Relaxed structures: Zr5P2S4

In Zr5P2S4, one P atom in 6 was replaced by C, As or Se. All runs used one cell of 33 atoms, in which the atoms and the lattice relaxed.

Zr5P2S4 (R-3m), relaxed in r2SCAN+D3(BJ):
{"group": "R-3m", "cell": {"a": 3.61, "c": 56.111}, "sites": [["P", "6c", 0, 0, 0.2535], ["S", "6c", 0, 0, 0.1375], ["S", "6c", 0, 0, 0.3591], ["Zr", "3b", 0, 0, 0.5], ["Zr", "6c", 0, 0, 0.052], ["Zr", "6c", 0, 0, 0.4391]]}

Zr5P2S4 (R-3m), relaxed in rVV10:
{"group": "R-3m", "cell": {"a": 3.653, "c": 56.672}, "sites": [["P", "6c", 0, 0, 0.2539], ["S", "6c", 0, 0, 0.1373], ["S", "6c", 0, 0, 0.3586], ["Zr", "3b", 0, 0, 0.5], ["Zr", "6c", 0, 0, 0.0516], ["Zr", "6c", 0, 0, 0.4387]]}

C substituting for P in Zr5P2S4 (R-3m), 1 in 6, relaxed in r2SCAN+D3(BJ):
33
Lattice="0.0001 -6.2218 0 -5.3883 3.1109 0.0001 1.7963 -1.0371 -18.5824" pbc="T T T"
S -3.592 -2.074 -16.976
S 0 -2.074 -16.976
S -1.796 1.037 -16.986
Zr -0.004 -4.151 -15.202
Zr -1.796 -1.032 -15.202
Zr -3.588 2.072 -15.201
P -1.796 -3.108 -13.734
P -3.594 -0.002 -13.734
P 0.003 -0.002 -13.734
Zr -3.592 -2.074 -12.16
Zr 0.001 -2.074 -12.16
Zr -1.796 1.037 -12.164
S 0 -4.149 -10.686
S -1.796 -1.036 -10.686
S -3.591 2.073 -10.683
S -1.764 -3.092 -7.793
S -3.592 -0.037 -7.793
S -0.032 0.019 -7.793
Zr -3.592 -2.216 -6.307
Zr 0.123 -2.003 -6.307
Zr -1.92 1.108 -6.306
C -3.592 2.074 -4.924
P 0 -4.148 -4.798
P -1.796 -1.037 -4.798
Zr -1.977 -3.215 -3.488
Zr 0.181 -0.105 -3.488
Zr -3.592 0.209 -3.488
S -3.592 -2.077 -1.682
S 0.002 -2.073 -1.682
S -1.798 1.038 -1.682
Zr -1.78 -3.102 -0.041
Zr -3.592 -0.018 -0.041
Zr -0.015 0.009 -0.041

C substituting for P in Zr5P2S4 (R-3m), 1 in 6, relaxed in rVV10:
33
Lattice="0.0001 -6.2961 0 -5.4526 3.1481 0 1.8175 -1.0493 -18.7547" pbc="T T T"
S -3.635 -2.099 -17.125
S 0 -2.099 -17.125
S -1.818 1.049 -17.135
Zr -0.004 -4.2 -15.32
Zr -1.817 -1.045 -15.32
Zr -3.632 2.097 -15.319
P -1.817 -3.145 -13.834
P -3.638 -0.002 -13.834
P 0.002 -0.001 -13.834
Zr -1.818 1.049 -12.25
Zr -3.635 -2.099 -12.245
Zr 0 -2.098 -12.245
S -0.001 -4.198 -10.755
S -1.818 -1.048 -10.755
S -3.634 2.098 -10.752
S -1.786 -3.13 -7.891
S -3.635 -0.037 -7.891
S -0.032 0.018 -7.891
Zr -3.635 -2.25 -6.387
Zr 0.131 -2.023 -6.387
Zr -1.948 1.125 -6.386
C -3.635 2.099 -4.998
P 0 -4.197 -4.864
P -1.818 -1.049 -4.864
Zr -2.007 -3.257 -3.549
Zr 0.19 -0.11 -3.549
Zr -3.635 0.219 -3.549
S -3.635 -2.104 -1.711
S 0.004 -2.096 -1.711
S -1.822 1.052 -1.711
Zr -1.803 -3.139 -0.045
Zr -3.635 -0.017 -0.045
Zr -0.014 0.008 -0.046

As substituting for P in Zr5P2S4 (R-3m), 1 in 6, relaxed in r2SCAN+D3(BJ):
33
Lattice="0.0001 -6.274 -0.0001 -5.4336 3.1371 0.0001 1.8115 -1.0458 -18.7104" pbc="T T T"
Zr 0.008 -4.179 -18.695
Zr -1.811 -1.055 -18.695
Zr 1.803 -1.041 -18.695
S -3.622 -2.091 -17.065
S 0 -2.092 -17.065
S -1.811 1.046 -17.075
Zr 0.004 -4.18 -15.292
Zr -1.811 -1.05 -15.292
Zr -3.626 2.093 -15.292
P -1.811 -3.139 -13.843
P -3.62 0.001 -13.843
P -0.001 0.001 -13.843
Zr -3.622 -2.091 -12.285
Zr 0 -2.092 -12.285
Zr -1.811 1.045 -12.286
S 0.001 -4.183 -10.817
S -1.811 -1.047 -10.817
S -3.623 2.092 -10.819
S -1.837 -3.152 -7.923
S -3.623 0.03 -7.923
S 0.026 -0.015 -7.923
Zr -0.06 -2.126 -6.464
Zr -3.623 -2.022 -6.464
Zr -1.752 1.011 -6.464
P 0 -4.183 -4.888
P -1.811 -1.045 -4.888
As -3.622 2.091 -4.838
Zr -1.729 -3.089 -3.384
Zr -3.623 -0.095 -3.384
Zr -0.082 0.047 -3.384
S -3.622 -2.104 -1.618
S 0.011 -2.085 -1.618
S -1.822 1.052 -1.618

As substituting for P in Zr5P2S4 (R-3m), 1 in 6, relaxed in rVV10:
33
Lattice="0.0001 -6.3492 0 -5.4987 3.1747 0 1.833 -1.0583 -18.9022" pbc="T T T"
Zr 0.003 -4.232 -18.884
Zr -1.833 -1.061 -18.884
Zr 1.83 -1.057 -18.884
S -3.666 -2.116 -17.229
S 0 -2.116 -17.229
S -1.833 1.058 -17.236
Zr 0.003 -4.231 -15.424
Zr -1.833 -1.062 -15.424
Zr -3.668 2.118 -15.425
P -1.833 -3.176 -13.959
P -3.664 0.001 -13.959
P -0.001 0.001 -13.959
Zr -3.666 -2.116 -12.388
Zr 0 -2.117 -12.389
Zr -1.833 1.058 -12.388
S 0.001 -4.233 -10.903
S -1.833 -1.059 -10.903
S -3.666 2.117 -10.906
S -1.859 -3.19 -8.034
S -3.666 0.03 -8.034
S 0.026 -0.015 -8.034
Zr -0.065 -2.154 -6.56
Zr -3.666 -2.041 -6.56
Zr -1.768 1.021 -6.56
P 0 -4.233 -4.966
P -1.833 -1.058 -4.966
As -3.666 2.116 -4.91
Zr -1.744 -3.123 -3.439
Zr -3.666 -0.102 -3.439
Zr -0.088 0.051 -3.439
S -3.666 -2.127 -1.643
S 0.009 -2.111 -1.643
S -1.842 1.063 -1.642

Se substituting for P in Zr5P2S4 (R-3m), 1 in 6, relaxed in r2SCAN+D3(BJ):
33
Lattice="0 -6.2941 0 -5.4509 3.1471 -0.0001 1.8167 -1.0489 -18.6414" pbc="T T T"
Zr -0.011 -4.202 -18.627
Zr -1.817 -1.037 -18.627
Zr -3.623 2.092 -18.627
S -3.634 -2.098 -17.008
S 0 -2.098 -17.008
S -1.817 1.049 -17.014
Zr -0.013 -4.203 -15.241
Zr -1.817 -1.035 -15.241
Zr -3.622 2.091 -15.242
P -1.817 -3.143 -13.798
P -3.638 -0.002 -13.798
P 0.004 -0.002 -13.798
Zr -3.634 -2.098 -12.249
Zr -0.001 -2.098 -12.249
Zr -1.817 1.049 -12.245
S -0.001 -4.196 -10.781
S -1.817 -1.049 -10.781
S -3.634 2.098 -10.786
S -1.868 -3.177 -7.879
S 0.051 -0.03 -7.879
S -3.634 0.059 -7.879
Zr -0.124 -2.169 -6.441
Zr -3.634 -1.955 -6.441
Zr -1.693 0.978 -6.441
P 0 -4.196 -4.868
P -1.817 -1.049 -4.868
Se -3.634 2.098 -4.791
Zr -1.687 -3.072 -3.359
Zr -3.634 -0.15 -3.36
Zr -0.13 0.075 -3.36
S -3.634 -2.111 -1.621
S 0.011 -2.092 -1.621
S -1.828 1.055 -1.621

Se substituting for P in Zr5P2S4 (R-3m), 1 in 6, relaxed in rVV10:
33
Lattice="0 -6.3708 0.0001 -5.5173 3.1854 -0.0002 1.8386 -1.0615 -18.8304" pbc="T T T"
Zr -0.012 -4.253 -18.812
Zr -1.84 -1.049 -18.812
Zr -3.667 2.117 -18.812
S -3.679 -2.123 -17.166
S -0.001 -2.123 -17.166
S -1.839 1.062 -17.174
Zr -0.014 -4.255 -15.369
Zr -1.839 -1.046 -15.369
Zr -3.666 2.116 -15.37
P -1.84 -3.18 -13.912
P -3.684 -0.002 -13.912
P 0.005 -0.003 -13.912
Zr -3.679 -2.123 -12.349
Zr -0.001 -2.123 -12.349
Zr -1.839 1.062 -12.349
S -0.001 -4.247 -10.866
S -1.84 -1.061 -10.866
S -3.678 2.124 -10.872
S -1.892 -3.216 -7.99
S 0.053 -0.031 -7.99
S -3.678 0.061 -7.99
Zr -0.133 -2.2 -6.539
Zr -3.678 -1.97 -6.539
Zr -1.706 0.985 -6.539
P 0 -4.247 -4.948
P -1.839 -1.062 -4.948
Se -3.678 2.123 -4.854
Zr -1.698 -3.104 -3.412
Zr -3.678 -0.163 -3.412
Zr -0.141 0.081 -3.412
S -3.678 -2.136 -1.645
S 0.01 -2.118 -1.645
S -1.849 1.068 -1.645
